Relaxed structures: NbBSe

Sheets with different numbers of (0001) layers were taken from layered NbBSe, stacked as in the bulk. Indices refer to the conventional cell of the ordered crystal (R-3m). Each sheet stands free in vacuum, and its atoms and in-plane lattice relaxed.

NbBSe (R-3m), relaxed in rev-vdW-DF2 (Quantum ESPRESSO):
{"group": "R-3m", "cell": {"a": 3.239, "c": 29.803}, "sites": [["B", "6c", 0, 0, 0.3336], ["Nb", "6c", 0, 0, 0.0527], ["Se", "6c", 0, 0, 0.2203]]}

A sheet of NbBSe (R-3m), 1 layer, relaxed in r2SCAN+D3(BJ) (VASP):
6
Lattice="3.2426 0 0 -1.6213 2.8082 0 0 0 19.7482" pbc="T T F"
Se 1.621 0.936 6.533
Nb 0 0 8.314
B 1.621 0.936 9.882
B 0 1.872 9.867
Nb 0 0 11.434
Se 0 1.872 13.215

A sheet of NbBSe (R-3m), 1 layer, relaxed in rev-vdW-DF2 (Quantum ESPRESSO):
6
Lattice="3.2403 0 0 -1.6201 2.8062 0 0 0 19.7482" pbc="T T F"
Se 1.62 0.935 6.51
Nb 0 0 8.302
B 1.62 0.935 9.88
B 0 1.871 9.869
Nb 0 0 11.446
Se 0 1.871 13.239

A sheet of NbBSe (R-3m), 2 layers, relaxed in r2SCAN+D3(BJ) (VASP):
12
Lattice="3.2416 0 0 -1.6208 2.8073 0 0 0 29.7002" pbc="T T F"
Se 1.621 0.936 6.566
Nb 0 0 8.347
B 1.621 0.936 9.915
B 0 1.872 9.899
Nb 0 0 11.466
Se 0 1.872 13.245
Se 0 0 16.455
Nb 0 1.872 18.235
B 0 0 19.801
B 1.621 0.936 19.785
Nb 0 1.872 21.353
Se 1.621 0.936 23.134

A sheet of NbBSe (R-3m), 2 layers, relaxed in rev-vdW-DF2 (Quantum ESPRESSO):
12
Lattice="3.2397 0 0 -1.6199 2.8057 0 0 0 29.7002" pbc="T T F"
Se 1.62 0.935 6.494
Nb 0 0 8.288
B 1.62 0.935 9.867
B 0 1.87 9.855
Nb 0 0 11.432
Se 0 1.87 13.228
Se 0 0 16.472
Nb 0 1.87 18.268
B 0 0 19.845
B 1.62 0.935 19.833
Nb 0 1.87 21.412
Se 1.62 0.935 23.206
